Relaxed structures: amorphous SiO2/HfO2 with an oxide layer of 75% Dy and 25% Ho

Each slab has the added oxide between SiO2 below and HfO2 above. Learned potentials melted, quenched and relaxed it. DFT then relaxed only its middle, for up to 12 steps.

A slab (Dy6Hf24Ho2O108Si24), relaxed in r2SCAN:
164
Lattice="10.5 0 0 0 10.5 0 0 0 29" pbc="T T F"
O 7.371 4.934 5.225
O 4.651 5.591 5.197
O 2.756 3.813 5.433
O 6.246 7.569 5.412
O 1.428 1.684 5.472
O 9.384 2.866 5.467
O 9.777 0.232 5.737
Si 6.162 5.963 5.714
O 4.251 1.66 5.899
Si 10.389 1.69 6.04
Si 3.29 5.213 6.016
O 2.093 6.323 6.028
O 6.211 10.37 6.038
Si 2.782 2.344 6.121
O 6.855 2.518 6.077
Si 8.045 3.649 6.053
O 8.3 8.687 6.185
O 0.492 8.458 6.375
Si 6.706 8.83 6.358
Si 5.757 1.38 6.512
Si 9.676 9.382 6.62
Si 1.117 7.121 7.066
O 6.214 5.723 7.32
O 8.59 4.231 7.493
O 3.717 4.89 7.546
O 10.267 6.33 7.552
O 10.495 1.789 7.672
O 2.528 2.356 7.74
O 6.161 8.542 7.854
O 5.701 1.542 8.125
O 9.468 9.701 8.191
Si 9.78 4.975 8.319
O 2.06 7.514 8.338
O 0.676 4.146 8.357
Si 5.046 5.304 8.351
Si 1.121 2.605 8.514
O 5.485 4.006 9.158
Si 5.407 8.148 9.283
Si 6.115 2.529 9.375
O 4.797 6.543 9.359
O 3.938 8.903 9.488
O 7.709 2.853 9.63
Si 2.359 8.464 9.592
O 1.271 9.665 9.626
Si 10.098 9.743 9.699
O 9.095 5.197 9.764
O 1.215 2.236 10.076
O 9.683 0.68 10.343
O 6.452 8.086 10.473
Si 8.401 3.94 10.605
O 9.565 8.593 10.655
O 5.64 1.946 10.78
O 2.032 7.388 10.8
Si 0.059 1.771 11.148
O 9.65 3.188 11.376
Dy 8.177 7.217 11.503
O 4.053 3.878 11.639
O 7.444 4.818 11.566
Dy 4.052 5.99 11.742
Si 4.862 2.593 12.073
O 10.212 6.392 12.05
Si 1.186 6.979 12.137
O 4.006 8.073 12.414
O 3.933 1.343 12.527
O 0.543 1.265 12.569
O 2.034 5.731 12.759
O 1.395 8.243 13.227
O 5.856 2.941 13.364
Ho 0.079 4.565 13.393
Hf 6.812 4.766 13.605
O 5.207 5.9 13.553
O 7.914 6.565 13.649
Si 3.064 8.398 13.605
O 5.924 0.041 13.734
Si 4.331 0.515 13.839
O 8.595 3.783 13.945
O 3.13 9.935 14.039
O 8.356 9.29 14.066
Dy 10.433 10.215 14.065
O 8.558 1.254 14.37
Si 7.387 0.017 14.533
O 0.172 2.962 14.998
O 10.334 5.938 14.952
O 3.287 7.528 14.964
O 4.012 1.385 15.145
Si 9.05 2.711 15.091
Hf 8.726 7.317 15.361
O 6.531 4.803 15.649
Dy 5.268 6.752 15.728
O 10.333 8.474 15.747
O 0.435 0.504 15.927
Ho 1.413 7.013 15.908
O 6.903 0.322 16.025
Dy 2.012 2.136 16.017
Dy 5.704 2.387 16
O 6.992 7.983 16.066
O 3.836 3.623 16.347
O 8.271 3.032 16.465
O 8.666 6.193 17.283
O 1.917 8.55 17.526
O 5.062 0.522 17.641
O 2.277 0.642 17.606
Hf 7.276 4.645 17.595
O 2.117 5.92 17.616
O 5.016 8.341 17.556
O 8.782 9.7 17.627
O 5.33 5.665 17.726
Hf 0.211 9.872 17.665
Hf 6.864 9.604 17.77
O 1.632 3.188 17.962
O 6.179 3.022 18.113
Hf 3.361 4.358 18.104
Hf 3.554 9.608 18.141
O 10.485 8.137 18.989
O 7.091 7.973 19.13
Hf 8.907 6.894 19.239
Hf 5.385 1.611 19.298
Hf 1.957 1.712 19.296
Hf 1.713 7.036 19.272
Hf 5.242 7.026 19.256
O 3.723 2.872 19.421
O 0.405 0.396 19.454
O 7.325 5.39 19.547
O 6.827 0.214 19.565
O 3.52 8.163 19.58
O 3.62 5.638 19.74
O 0.117 5.727 19.73
O 3.602 0.353 19.771
O 1.876 1.509 21.364
O 5.37 1.508 21.358
O 8.879 1.511 21.356
O 1.876 6.758 21.36
O 5.373 6.759 21.36
O 8.877 6.762 21.358
O 5.371 4.237 21.549
O 1.874 4.236 21.554
O 8.873 4.239 21.551
O 1.876 9.485 21.552
O 5.372 9.487 21.556
O 8.876 9.491 21.552
Hf 0.127 0.107 21.845
Hf 3.624 0.105 21.849
Hf 7.124 0.104 21.843
Hf 0.123 5.356 21.844
Hf 3.622 5.357 21.845
Hf 7.123 5.356 21.844
Hf 1.873 2.772 22.946
Hf 5.372 2.77 22.939
Hf 8.873 2.77 22.939
Hf 1.874 8.021 22.943
Hf 5.374 8.02 22.944
Hf 8.875 8.023 22.94
O 0.124 1.481 23.316
O 3.625 1.482 23.318
O 7.125 1.481 23.309
O 0.124 6.733 23.312
O 3.623 6.731 23.316
O 7.125 6.731 23.312
O 0.121 3.922 23.369
O 3.624 3.923 23.372
O 7.121 3.92 23.365
O 0.124 9.174 23.37
O 3.622 9.172 23.376
O 7.124 9.172 23.369

A slab (Dy6Hf24Ho2O108Si24), relaxed in r2SCAN:
164
Lattice="10.5 0 0 0 10.5 0 0 0 29" pbc="T T F"
O 0.847 8.879 5.156
O 0.932 1.259 5.372
O 0.265 6.257 5.483
O 2.784 7.264 5.498
Si 1.23 7.497 5.926
Si 0.783 10.255 6.007
O 1.045 3.868 6.077
O 8.918 4.305 6.145
O 5.348 8.243 6.108
O 4.71 5.647 6.236
Si 10.377 4.962 6.39
Si 4.135 7.156 6.355
Si 1.398 2.364 6.501
O 9.794 10.191 6.604
O 8.168 1.87 6.727
O 2.973 2.084 6.802
O 4.761 0.127 6.893
O 6.418 3.913 6.923
O 2.071 10.156 7.026
Si 7.937 3.423 7.1
O 7.31 9.97 7.108
Si 5.804 9.42 7.177
Si 8.584 0.428 7.351
Si 3.33 0.616 7.432
Si 5.347 4.935 7.552
O 1.03 7.616 7.556
O 0.608 2.029 7.882
O 3.703 7.353 7.914
O 10.328 5.417 7.952
O 4.253 4.157 8.461
O 5.888 6.121 8.574
O 8.192 3.64 8.674
Si 0.256 6.779 8.721
O 5.713 8.797 8.68
O 9.165 0.664 8.872
O 3.46 0.611 9.039
Si 4.938 7.411 8.971
Si 10.457 1.605 9.29
O 9.556 7.578 9.479
O 1.449 6.49 9.784
Si 4.022 3.669 10.049
O 10.264 3.036 10.063
Si 8.893 3.907 10.088
O 1.025 0.781 10.175
O 4.094 7.215 10.349
Si 2.636 0.85 10.383
O 3.114 2.409 10.602
O 8.886 5.436 10.639
O 5.481 3.494 10.698
O 3.174 4.814 10.829
Si 2.729 6.399 10.774
Si 8.951 7.09 10.927
O 8.018 3.086 11.128
O 2.979 10.106 11.348
O 7.469 7.723 11.358
Si 6.632 3.436 11.829
O 9.848 7.252 12.237
O 2.255 6.577 12.279
O 5.135 8.808 12.413
Si 6.744 8.573 12.629
Si 3.822 9.741 12.709
O 7.393 10.067 12.706
O 6.537 2.143 12.819
O 6.696 4.702 12.806
O 4.319 0.727 13.128
Dy 2.202 4.468 13.3
Si 7.554 0.993 13.448
O 9.088 1.477 13.504
O 1.878 1.816 13.586
Dy 8.538 5.962 13.67
O 2.808 9.153 13.846
Dy 0.983 7.465 13.942
O 0.256 5.05 14.002
O 7.02 7.731 13.99
Si 3.445 1.661 14.146
O 3.979 3.19 14.098
Hf 0.258 1.03 14.528
O 10.225 9.542 14.497
Dy 6.183 3.562 14.768
O 2.756 5.907 14.792
O 6.937 1.072 14.95
O 8.099 4.542 15.218
O 9.607 7.086 15.288
O 3.54 0.864 15.534
O 5.279 5.358 15.707
O 0.229 2.452 15.935
Si 3.88 6.231 15.883
O 4.271 7.839 15.899
Hf 2.897 9.509 16.034
O 1.451 8.075 16.133
Dy 9.916 4.573 16.213
Ho 6.503 7.887 16.242
O 1.062 0.123 16.279
Hf 10.071 8.79 16.396
O 6.378 2.97 16.918
O 8.882 0.254 17.012
Hf 7.017 1.049 16.958
O 5.896 9.89 17.156
O 3.527 5.75 17.387
O 8.298 8.206 17.494
Hf 0.068 1.315 17.755
O 9.213 2.918 17.837
O 3.889 3.07 17.825
Hf 5.332 4.47 17.877
O 6.088 6.539 17.901
O 9.534 5.974 17.984
O 3.33 9.698 18.008
O 0.254 9.738 18.487
O 6.891 1 19.024
O 1.624 1.391 19.051
Hf 7.692 6.69 19.107
O 6.974 4.563 19.154
Hf 5.256 9.912 19.167
O 1.684 4.711 19.299
Dy 8.594 9.749 19.308
Hf 2.886 2.96 19.434
Ho 3.357 6.469 19.379
Hf 8.194 2.961 19.517
Hf 0.222 6.095 19.526
O 1.548 7.68 19.451
Hf 2.063 9.7 19.525
O 6.724 8.52 19.579
O 9.432 1.264 19.901
O 4.314 4.542 19.911
O 4.117 0.947 19.989
O 9.358 7.743 20.015
O 4.07 8.422 20.007
O 9.432 4.55 20.096
O 2.838 2.844 21.62
O 8.085 2.842 21.616
O 2.833 6.335 21.622
O 8.082 6.335 21.624
O 2.836 9.835 21.623
O 8.084 9.832 21.622
O 0.11 2.838 21.817
O 5.362 2.837 21.812
O 0.108 6.337 21.825
O 5.359 6.336 21.819
O 0.11 9.835 21.82
O 5.36 9.836 21.817
Hf 4.248 1.087 22.106
Hf 9.498 1.087 22.103
Hf 4.244 4.586 22.105
Hf 9.495 4.587 22.109
Hf 4.245 8.084 22.106
Hf 9.495 8.086 22.112
Hf 1.582 2.837 23.204
Hf 6.832 2.837 23.201
Hf 1.581 6.335 23.209
Hf 6.83 6.335 23.207
Hf 1.581 9.835 23.207
Hf 6.83 9.835 23.205
O 0.435 1.087 23.63
O 2.876 1.089 23.576
O 5.685 1.088 23.63
O 8.124 1.089 23.57
O 0.433 4.585 23.636
O 2.873 4.586 23.578
O 5.683 4.585 23.63
O 8.124 4.585 23.581
O 0.432 8.088 23.64
O 2.873 8.085 23.577
O 5.682 8.087 23.633
O 8.122 8.086 23.582
